Relaxed surfaces of Sc24B32F3Mg8 (P3m1)

Miller indices refer to the conventional cell with roughly a = 6.3 Å, c = 25.3 Å. A slab's termination, or an adsorbate's site, needn't be the most stable one. Unless it was free, the lattice is the bulk crystal's, which may come from another functional.

A (10-12) slab (96 B, 9 F, 24 Mg and 72 Sc atoms, net moment 13.7 μB), relaxed in r2SCAN with the first 87 atoms held:
201
Lattice="6.319 0 0 0 27.5701 0 0 0 29.8399" pbc="T T F"
B 0 24.799 12.052
B 3.16 24.796 12.051
Sc 1.579 22.864 12.209
Sc 4.74 22.864 12.209
B 1.58 4.797 12.344
B 4.739 4.797 12.344
Sc 0 2.815 12.481
Sc 3.16 2.813 12.48
F 0 11.841 12.473
B 1.58 0.838 12.62
B 4.739 0.838 12.62
Mg 0 16.809 12.572
Mg 3.16 16.786 12.583
Sc 1.577 10.292 12.736
Sc 4.742 10.292 12.736
Sc 1.585 19.575 12.771
Sc 4.734 19.575 12.771
B 0 8.432 12.923
B 3.16 8.432 12.927
Mg 3.16 13.63 13.184
Mg 0 13.762 13.233
B 0 0.478 13.458
B 3.16 0.476 13.457
Sc 1.58 26.07 13.596
Sc 4.739 26.07 13.596
B 1.582 8.01 13.736
B 4.737 8.01 13.736
B 0 24.085 13.731
B 3.16 24.087 13.732
Sc 0 6.041 13.878
Sc 3.16 6.032 13.872
B 1.58 4.07 14.018
B 4.739 4.07 14.018
B 1.58 23.71 14.562
B 4.739 23.71 14.562
Sc 0 21.77 14.717
Sc 3.16 21.777 14.721
B 0 3.715 14.858
B 3.16 3.71 14.856
F 1.53 10.789 14.905
F 4.789 10.789 14.905
Sc 1.58 1.729 14.993
Sc 4.739 1.729 14.993
Mg 1.597 15.712 15.067
Mg 4.722 15.712 15.067
B 0 27.322 15.131
B 3.16 27.324 15.132
Sc 0 9.208 15.242
Sc 3.16 9.192 15.239
Sc 0 18.485 15.29
Sc 3.16 18.543 15.309
B 1.583 7.348 15.433
B 4.736 7.348 15.433
Mg 1.586 12.671 15.754
Mg 4.733 12.671 15.754
B 1.58 26.96 15.968
B 4.739 26.96 15.968
Sc 0 24.982 16.107
Sc 3.16 24.984 16.107
B 3.16 6.925 16.243
B 1.58 22.999 16.242
B 4.739 22.999 16.242
B 0 6.955 16.259
Sc 1.578 4.956 16.387
Sc 4.741 4.956 16.387
B 0 2.983 16.529
B 3.16 2.989 16.531
B 0 22.623 17.074
B 3.16 22.626 17.075
Sc 1.58 20.692 17.232
Sc 4.739 20.692 17.232
B 1.58 2.624 17.367
B 4.739 2.624 17.367
Sc 0 0.641 17.503
Sc 3.16 0.643 17.504
F 3.16 9.668 17.495
Mg 0 14.614 17.606
Mg 3.16 14.637 17.594
B 1.58 26.235 17.642
B 4.739 26.235 17.642
Sc 1.583 8.12 17.759
Sc 4.736 8.12 17.759
Sc 1.575 17.403 17.794
Sc 4.744 17.403 17.794
B 0 6.259 17.949
B 3.16 6.259 17.946
Mg 0 11.458 18.207
F 3.16 13.79 7.217
Mg 3.16 18.935 7.436
Sc 0 4.921 7.517
Sc 3.16 4.924 7.517
Mg 0 19.004 7.472
Sc 1.616 12.297 7.629
Sc 4.703 12.297 7.629
Sc 1.637 21.726 7.617
Sc 4.682 21.726 7.617
B 1.58 3.149 7.838
B 4.739 3.149 7.838
Mg 3.16 15.747 7.945
Mg 0 15.876 8.025
B 0 10.663 8.108
B 3.16 10.657 8.119
Sc 1.58 0.682 8.535
Sc 4.739 0.682 8.535
B 0 2.696 8.475
B 3.16 2.697 8.475
Sc 0 8.215 8.825
Sc 3.16 8.222 8.837
B 1.574 10.189 8.762
B 4.745 10.189 8.762
B 0 26.422 8.937
B 3.16 26.424 8.937
B 1.579 6.229 9.058
B 4.74 6.229 9.058
Sc 0 24.077 9.63
Sc 3.16 24.077 9.63
B 1.58 25.978 9.552
B 4.739 25.978 9.552
F 1.632 12.973 9.735
F 4.687 12.973 9.735
B 0 5.896 9.842
B 3.16 5.9 9.844
Mg 1.565 17.898 9.964
Mg 4.754 17.898 9.964
B 0 1.899 10.128
B 3.16 1.9 10.128
Sc 1.579 3.922 10.054
Sc 4.74 3.922 10.054
Sc 0 20.821 10.114
Sc 3.16 20.751 10.125
Sc 0 11.399 10.284
Sc 3.16 11.415 10.298
B 1.577 9.5 10.425
B 4.742 9.5 10.425
Mg 1.575 14.838 10.639
Mg 4.744 14.838 10.639
B 1.58 1.559 10.951
B 4.739 1.559 10.951
Sc 0 27.183 11.147
Sc 3.16 27.183 11.146
B 0 9.078 11.223
B 3.16 9.109 11.239
B 1.58 25.155 11.234
B 4.739 25.155 11.234
Sc 1.581 7.142 11.37
Sc 4.738 7.142 11.37
B 0 5.172 11.528
B 3.16 5.167 11.526
Mg 3.16 11.511 18.362
Sc 1.579 23.854 18.546
Sc 4.74 23.854 18.546
B 0 25.882 18.455
B 3.16 25.882 18.455
B 0 21.909 18.736
B 3.16 21.908 18.736
Sc 0 3.86 18.84
Sc 3.16 3.863 18.841
B 1.579 5.92 18.765
B 4.74 5.92 18.765
B 1.58 1.89 19.074
B 4.739 1.89 19.074
B 1.58 21.538 19.552
B 4.739 21.538 19.552
Sc 0 19.569 19.68
Sc 3.16 19.56 19.678
B 0 1.562 19.887
B 3.16 1.561 19.886
Sc 1.58 27.014 20.035
Sc 4.739 27.014 20.035
B 0 25.062 20.118
B 3.16 25.062 20.118
Mg 1.564 13.458 20.225
Mg 4.755 13.458 20.225
B 1.58 5.122 20.371
B 4.74 5.122 20.371
Sc 0 7.006 20.414
Sc 3.16 7.005 20.43
Sc 0 16.35 20.44
Sc 3.16 16.311 20.425
Mg 1.558 9.969 20.507
Mg 4.761 9.969 20.507
B 1.58 24.627 20.736
B 4.739 24.627 20.736
B 0 4.716 21.027
B 3.16 4.717 21.027
B 1.581 20.823 21.185
B 4.738 20.823 21.185
Sc 0 22.829 21.155
Sc 3.16 22.829 21.155
F 1.562 8.153 21.433
F 4.757 8.153 21.433
Sc 1.58 3.018 21.473
Sc 4.739 3.018 21.473
B 0 0.885 21.653
B 3.16 0.885 21.653
B 0 20.401 21.871
B 3.16 20.402 21.87
B 1.58 0.717 22.058
B 4.739 0.717 22.058
Sc 1.578 18.841 22.476
Sc 4.741 18.841 22.476

A (10-13) slab (96 B, 9 F, 24 Mg and 72 Sc atoms, net moment 13.1 μB), relaxed in r2SCAN with the first 71 atoms held:
201
Lattice="6.319 0 0 3.1595 30.1637 0 0 0 28.2421" pbc="T T F"
B 4.739 24.153 11.61
B 7.899 24.153 11.61
B 3.16 6.382 12.044
B 6.319 6.383 12.041
Sc 1.577 8.249 12.166
Sc 4.742 8.249 12.166
F 6.319 9.819 12.164
B 1.58 1.899 12.394
B 4.739 1.899 12.394
Sc 3.16 3.858 12.577
Sc 6.319 3.866 12.585
B 1.582 5.832 12.772
B 4.737 5.832 12.772
B 3.16 27.62 12.773
B 6.319 27.622 12.774
Sc 4.739 29.593 12.965
Sc 7.899 29.593 12.965
Mg 3.16 14.677 13.097
Mg 6.319 14.702 13.089
B 4.739 23.173 13.149
B 7.899 23.173 13.149
B 3.16 1.406 13.161
B 6.319 1.41 13.163
Mg 3.16 11.465 13.164
Mg 6.319 11.587 13.234
Sc 3.16 25.151 13.345
Sc 6.319 25.152 13.346
B 4.739 27.124 13.538
B 7.899 27.124 13.538
Sc 4.734 17.396 13.746
Sc 7.904 17.396 13.746
Sc 4.74 20.733 13.74
Sc 7.898 20.733 13.74
B 3.16 22.664 13.906
B 6.319 22.666 13.908
B 1.583 4.896 14.336
B 4.736 4.896 14.336
F 1.53 8.377 14.387
F 4.789 8.377 14.387
Sc 3.16 6.747 14.451
Sc 6.319 6.762 14.457
B 3.16 0.415 14.692
B 6.319 0.41 14.689
Sc 1.578 2.379 14.878
Sc 4.741 2.379 14.878
B 3.16 4.345 15.064
B 6.319 4.371 15.084
B 4.739 26.131 15.068
B 7.899 26.131 15.068
Sc 3.16 28.102 15.259
Sc 6.319 28.104 15.261
Mg 1.597 13.204 15.367
Mg 4.722 13.204 15.367
B 3.16 21.685 15.446
B 6.319 21.683 15.444
Mg 1.586 10.092 15.538
Mg 4.733 10.092 15.538
B 4.739 30.08 15.456
B 7.899 30.08 15.456
Sc 4.739 23.663 15.641
Sc 7.899 23.663 15.641
B 3.16 25.635 15.833
B 6.319 25.636 15.834
Sc 6.319 15.902 16.049
Sc 3.16 19.243 16.036
Sc 6.319 19.236 16.031
Sc 3.16 15.955 16.077
B 4.739 21.174 16.201
B 7.899 21.174 16.201
B 3.16 3.405 16.632
B 6.319 3.404 16.635
F 3.16 12.604 7.307
Sc 1.62 11.051 7.448
Sc 4.699 11.051 7.448
B 3.16 9.356 7.673
B 6.319 9.369 7.661
Sc 3.16 6.819 7.962
Sc 6.319 6.815 7.95
B 1.579 4.933 8.052
B 4.74 4.933 8.052
B 1.574 8.796 8.237
B 4.745 8.796 8.237
Sc 1.58 2.405 8.344
Sc 4.739 2.405 8.344
Mg 3.16 14.438 8.33
B 3.16 0.504 8.426
B 6.319 0.502 8.428
Mg 6.319 14.586 8.437
Mg 3.16 17.725 8.401
Mg 6.319 17.768 8.434
B 3.16 4.402 8.588
B 6.319 4.4 8.584
Sc 3.16 28.151 8.721
Sc 6.319 28.151 8.721
B 4.739 26.271 8.811
B 7.899 26.271 8.811
Sc 4.739 20.509 9.046
Sc 7.899 20.509 9.046
B 4.739 30.142 8.954
B 7.899 30.142 8.954
Sc 4.739 23.876 9.145
Sc 7.899 23.876 9.145
B 3.16 25.741 9.344
B 6.319 25.74 9.343
F 1.629 11.398 9.629
F 4.69 11.398 9.629
B 1.576 7.856 9.766
B 4.743 7.856 9.766
Sc 6.319 9.746 9.93
Sc 3.16 9.761 9.944
B 3.16 3.348 10.106
B 6.319 3.352 10.109
Sc 1.581 5.366 10.342
Sc 4.738 5.366 10.342
B 3.16 7.339 10.504
B 6.319 7.311 10.482
B 4.739 29.085 10.494
B 7.899 29.085 10.494
Sc 3.16 0.925 10.728
Sc 6.319 0.928 10.73
Mg 4.744 16.185 10.69
Mg 7.894 16.185 10.69
Mg 1.573 13.074 10.849
Mg 4.746 13.074 10.849
B 1.58 2.883 10.866
B 4.739 2.883 10.866
B 3.16 24.655 10.867
B 6.319 24.656 10.868
Sc 4.74 26.664 11.117
Sc 7.899 26.664 11.117
B 3.16 28.617 11.248
B 6.319 28.616 11.246
Sc 3.16 18.969 11.334
Sc 6.319 18.979 11.358
Sc 3.16 22.228 11.392
Sc 6.319 22.226 11.392
F 3.16 6.943 16.565
Sc 1.59 5.33 16.779
Sc 4.729 5.33 16.779
B 4.739 29.087 16.979
B 7.899 29.087 16.979
Sc 3.16 0.886 17.11
Sc 6.319 0.885 17.109
B 1.578 2.927 17.392
B 4.741 2.927 17.392
B 3.16 24.656 17.364
B 6.319 24.656 17.364
Sc 4.739 26.613 17.499
Sc 7.899 26.613 17.499
B 4.739 20.21 17.73
B 7.899 20.21 17.73
B 3.16 28.621 17.732
B 6.319 28.621 17.732
Mg 6.319 8.314 17.836
Mg 3.16 11.651 17.827
Mg 6.319 11.66 17.838
Sc 3.16 22.168 17.881
Sc 6.319 22.167 17.881
Mg 3.16 8.466 17.952
B 4.739 24.19 18.118
B 7.899 24.19 18.118
Sc 4.74 17.745 18.258
Sc 7.898 17.745 18.258
Sc 1.577 14.429 18.538
Sc 4.742 14.429 18.538
B 3.16 19.713 18.48
B 6.319 19.711 18.479
B 1.58 1.792 18.872
B 4.739 1.792 18.872
Sc 3.16 3.659 19.203
Sc 6.319 3.65 19.201
B 3.16 27.563 19.272
B 6.319 27.563 19.272
B 3.16 1.256 19.416
B 6.319 1.252 19.416
Sc 4.739 29.561 19.505
Sc 7.899 29.561 19.505
B 4.739 23.136 19.651
B 7.899 23.136 19.651
Mg 1.574 6.546 19.786
Mg 4.745 6.546 19.786
B 4.739 27.038 19.8
B 7.899 27.038 19.8
Sc 3.16 25.135 19.884
Sc 6.319 25.135 19.884
B 3.16 18.704 19.974
B 6.319 18.707 19.977
Mg 1.563 10.011 20.171
Mg 4.756 10.011 20.171
B 3.16 22.607 20.177
B 6.319 22.607 20.176
Sc 4.739 20.707 20.26
Sc 7.899 20.707 20.26
F 1.568 4.622 20.406
F 4.751 4.622 20.406
B 4.739 18.158 20.557
B 7.899 18.158 20.557
Sc 3.16 12.808 20.731
Sc 6.319 12.838 20.744
Sc 3.16 16.464 20.881
Sc 6.319 16.474 20.896

A (10-11) slab (64 B, 6 F, 16 Mg and 48 Sc atoms, net moment 9.6 μB), relaxed in r2SCAN with the first 59 atoms held:
134
Lattice="6.319 0 0 3.1595 25.8896 0 0 0 28.0199" pbc="T T F"
B 3.16 0.145 11.658
B 6.319 0.147 11.658
Sc 1.58 5.504 11.884
Sc 4.739 5.504 11.884
Mg 3.16 18.651 11.948
Mg 6.319 18.671 11.932
B 6.319 10.844 12.103
B 3.16 10.877 12.112
B 3.16 3.591 12.403
B 6.319 3.594 12.404
B 4.739 25.827 12.546
B 7.899 25.827 12.546
Sc 1.581 8.94 12.626
Sc 4.738 8.94 12.626
F 6.319 13.778 12.799
B 3.16 7.033 13.147
B 6.319 7.039 13.149
Mg 3.16 15.671 13.149
Sc 3.16 23.962 13.077
Sc 6.319 23.954 13.074
Mg 6.319 15.81 13.172
B 1.58 3.399 13.295
B 4.739 3.399 13.295
Sc 1.577 12.31 13.357
Sc 4.742 12.31 13.357
Sc 3.16 1.485 13.814
Sc 6.319 1.487 13.814
B 3.16 10.522 13.905
B 6.319 10.522 13.902
B 1.58 6.843 14.039
B 4.739 6.843 14.039
Sc 6.319 20.843 14.274
Sc 3.16 20.903 14.281
B 4.739 25.456 14.332
B 7.899 25.456 14.332
Sc 3.16 4.924 14.558
Sc 6.319 4.926 14.558
Mg 4.722 18.079 14.593
Mg 7.916 18.079 14.593
B 1.582 10.265 14.781
B 4.737 10.265 14.781
B 1.58 3.013 15.077
B 4.739 3.013 15.077
B 6.319 25.249 15.221
B 3.16 25.252 15.221
Sc 3.16 8.351 15.299
Sc 6.319 8.361 15.303
F 4.789 13.218 15.389
F 7.849 13.218 15.389
B 1.58 6.454 15.822
B 4.739 6.454 15.822
Sc 4.739 23.384 15.75
Sc 7.899 23.384 15.75
Mg 4.733 15.229 15.857
Mg 7.905 15.229 15.857
B 3.16 2.82 15.969
B 6.319 2.822 15.969
Sc 3.16 11.717 16.027
Sc 6.319 11.733 16.027
F 3.16 14.775 7.295
Mg 3.16 16.791 7.712
Mg 6.319 16.896 7.763
Sc 4.704 13.389 7.992
Sc 7.934 13.389 7.992
B 3.16 7.995 8.178
B 6.319 7.99 8.174
B 1.58 7.914 8.604
B 4.739 7.914 8.604
B 3.16 11.899 8.796
B 6.319 11.902 8.775
Sc 6.319 22.144 8.828
Sc 3.16 22.137 8.885
Mg 4.751 19.297 9.11
Mg 7.887 19.297 9.11
Sc 3.16 5.837 9.168
Sc 6.319 5.834 9.168
B 1.575 11.553 9.503
B 4.744 11.553 9.503
B 1.58 4.23 9.923
B 4.739 4.23 9.923
Sc 3.16 9.645 9.908
Sc 6.319 9.64 9.898
F 4.687 14.466 9.922
F 7.951 14.466 9.922
Sc 4.742 24.648 10.368
Sc 7.896 24.648 10.368
B 1.579 7.589 10.457
B 4.74 7.589 10.457
Mg 4.74 16.44 10.486
Mg 7.898 16.44 10.486
B 3.16 3.952 10.642
B 6.319 3.952 10.642
Sc 3.16 13.031 10.791
Sc 6.319 13.006 10.766
Sc 1.58 2.068 11.134
Sc 4.739 2.068 11.134
B 3.16 7.421 11.323
B 6.319 7.418 11.322
B 1.576 11.135 11.253
B 4.743 11.135 11.253
Sc 4.718 21.509 11.442
Sc 7.92 21.509 11.442
Sc 1.58 0.879 16.448
Sc 4.739 0.879 16.448
B 1.58 9.915 16.582
B 4.739 9.915 16.582
B 3.16 6.285 16.669
B 6.319 6.285 16.668
Sc 4.734 20.221 16.937
Sc 7.904 20.221 16.937
B 3.16 24.887 17.017
B 6.319 24.887 17.017
Sc 1.58 4.361 17.251
Sc 4.739 4.361 17.251
B 3.16 9.612 17.283
B 6.319 9.615 17.285
Mg 6.319 17.428 17.321
Mg 3.16 17.423 17.352
B 3.16 2.448 17.726
B 6.319 2.448 17.727
Sc 1.58 7.861 17.916
Sc 4.739 7.861 17.916
B 4.739 24.686 17.88
B 7.899 24.686 17.88
B 1.58 2.156 18.424
B 4.739 2.156 18.424
Sc 3.16 22.76 18.392
Sc 6.319 22.761 18.394
Sc 3.16 0.519 19.172
Sc 6.319 0.519 19.173
B 4.739 24.337 19.745
B 7.899 24.337 19.745
B 3.16 24.255 20.184
B 6.319 24.256 20.185

A (01-13) slab (96 B, 9 F, 24 Mg and 72 Sc atoms, net moment 15.7 μB), relaxed in r2SCAN with the first 71 atoms held:
201
Lattice="6.319 0 0 -3.1595 30.1637 0 0 0 28.288" pbc="T T F"
B -1.577 17.747 11.656
B 1.577 17.747 11.656
B 0 5.421 12.041
B 3.16 5.419 12.042
Sc 1.58 3.476 12.216
Sc 4.739 3.476 12.216
B 1.58 9.867 12.418
B 4.739 9.867 12.418
F 0 21.796 12.358
Sc 0 7.895 12.61
Sc 3.16 7.894 12.611
B 1.58 5.903 12.815
B 4.739 5.903 12.815
B 0 14.31 12.797
B 3.16 14.315 12.794
Sc 3.16 0.684 12.94
Mg 0 27.606 12.893
Mg 3.16 27.609 12.867
Sc 0 0.637 12.977
Sc 1.58 12.336 12.991
Sc 4.739 12.336 12.991
B -1.577 18.794 13.148
B 1.577 18.794 13.148
B 0 10.365 13.182
B 3.16 10.363 13.183
Sc 0 16.765 13.379
Sc 3.16 16.775 13.374
Mg -1.586 24.988 13.484
Mg 1.586 24.988 13.484
B 1.58 14.809 13.561
B 4.739 14.809 13.561
Sc -1.577 21.158 13.793
Sc 1.577 21.158 13.793
B 0 19.234 13.948
B 3.16 19.264 13.932
B 1.58 6.908 14.338
B 4.739 6.908 14.338
Sc 0 4.965 14.512
Sc 3.16 4.958 14.516
F -1.53 23.238 14.581
F 1.53 23.238 14.581
B 0 11.356 14.714
B 3.16 11.358 14.712
Sc 1.58 9.384 14.906
Sc 4.739 9.384 14.906
B 0 7.395 15.109
B 3.16 7.392 15.111
B -1.58 15.799 15.093
B 1.58 15.799 15.093
Mg -1.563 29.079 15.163
Mg 1.563 29.079 15.163
Sc 1.575 2.122 15.265
Sc 4.744 2.122 15.265
Sc 0 13.823 15.288
Sc 3.16 13.825 15.286
B 0 20.283 15.446
B 3.16 20.286 15.448
B 1.58 11.853 15.479
B 4.739 11.853 15.479
Sc -1.581 18.263 15.668
Sc 1.581 18.263 15.668
Mg 3.16 26.471 15.771
B 0 16.298 15.856
B 3.16 16.302 15.854
Mg 0 26.358 15.853
Sc 0 22.644 16.084
Sc 3.16 22.632 16.096
B -1.582 20.726 16.247
B 1.582 20.726 16.247
B 0 8.398 16.633
B 3.16 8.4 16.632
Sc 1.579 0.733 7.357
Sc 4.74 0.733 7.357
B 0 2.425 7.695
B 3.16 2.427 7.691
Sc 0 4.95 7.988
Sc 3.16 4.951 7.986
F 3.16 18.907 7.984
B 1.58 6.838 8.076
B 4.739 6.838 8.076
Mg 0 24.506 8.134
Mg 3.16 24.557 8.159
Sc 0 27.783 8.19
Sc 3.16 27.84 8.157
B 1.58 2.951 8.285
B 4.739 2.951 8.285
Sc 1.58 9.362 8.367
Sc 4.739 9.362 8.367
B 0 11.254 8.451
B 3.16 11.255 8.452
B 0 7.367 8.606
B 3.16 7.366 8.607
Sc 0 13.766 8.738
Sc 3.16 13.761 8.753
B -1.581 15.627 8.835
B 1.581 15.627 8.835
B 1.579 11.785 8.981
B 4.74 11.785 8.981
Mg -1.604 22.045 8.985
Mg 1.604 22.045 8.985
Sc -1.674 18.027 9.146
Sc 1.674 18.027 9.146
B 0 16.208 9.319
B 3.16 16.131 9.378
B 1.58 3.955 9.77
B 4.739 3.955 9.77
F -1.507 20.161 9.804
F 1.507 20.161 9.804
Sc 0 1.967 9.988
Sc 3.16 1.976 9.981
B 0 8.42 10.136
B 3.16 8.419 10.136
Sc 1.579 6.399 10.373
Sc 4.74 6.399 10.373
Mg -1.598 26.074 10.446
Mg 1.598 26.074 10.446
B 0 4.433 10.531
B 3.16 4.435 10.53
B 1.579 12.845 10.52
B 4.74 12.845 10.52
Sc -1.574 29.217 10.489
Sc 1.574 29.217 10.489
Sc 0 10.841 10.755
Sc 3.16 10.838 10.756
B 1.58 8.885 10.891
B 4.739 8.885 10.891
B 0 17.318 10.86
B 3.16 17.31 10.889
Sc -1.573 15.271 11.141
Sc 1.573 15.271 11.141
Mg 0 23.512 11.198
B 0 13.316 11.271
B 3.16 13.316 11.273
Mg 3.16 23.373 11.276
Sc 0 19.649 11.469
Sc 3.16 19.681 11.457
Sc 1.579 6.466 16.847
Sc 4.74 6.466 16.847
F 3.16 24.759 16.892
B 1.58 12.848 17.006
B 4.739 12.848 17.006
Sc 0 10.893 17.135
Sc 3.16 10.894 17.135
B 1.58 8.88 17.389
B 4.739 8.88 17.389
B 0 17.279 17.38
B 3.16 17.274 17.384
Sc -1.579 15.324 17.523
Sc 1.579 15.324 17.523
Mg 0 0.423 17.554
Mg 3.16 0.453 17.56
Sc 3.16 3.682 17.648
Sc 0 3.673 17.653
B -1.583 21.755 17.732
B 1.583 21.755 17.732
B 0 13.316 17.758
B 3.16 13.318 17.756
Sc 3.16 19.745 17.908
Sc 0 19.753 17.903
B -1.58 17.746 18.138
B 1.58 17.746 18.138
Mg -1.554 27.936 18.229
Mg 1.554 27.936 18.229
Sc -1.583 24.135 18.334
Sc 1.583 24.135 18.334
B 0 22.22 18.512
B 3.16 22.191 18.528
B 1.58 9.982 18.906
B 4.739 9.982 18.906
Sc 0 8.1 19.141
Sc 3.16 8.1 19.14
F -1.787 26.162 19.171
F 1.787 26.162 19.171
B 0 14.377 19.296
B 3.16 14.377 19.297
B 0 10.526 19.44
B 3.16 10.526 19.439
Sc 1.58 12.385 19.535
Sc 4.74 12.385 19.535
B -1.58 18.799 19.661
B 1.58 18.799 19.661
B 1.58 14.903 19.823
B 4.739 14.903 19.823
Mg 1.582 1.97 19.869
Mg 4.737 1.97 19.869
Sc 1.579 5.245 19.859
Sc 4.74 5.245 19.859
Sc 0 16.801 19.906
Sc 3.16 16.8 19.905
B 0 23.226 19.996
B 3.16 23.214 19.996
B 0 19.331 20.197
B 3.16 19.327 20.2
Sc -1.578 21.202 20.303
Sc 1.578 21.202 20.303
Mg 0 29.366 20.547
B -1.576 23.717 20.639
B 1.576 23.717 20.639
Mg 3.16 29.43 20.55
Sc 0 25.426 20.83
Sc 3.16 25.425 20.811
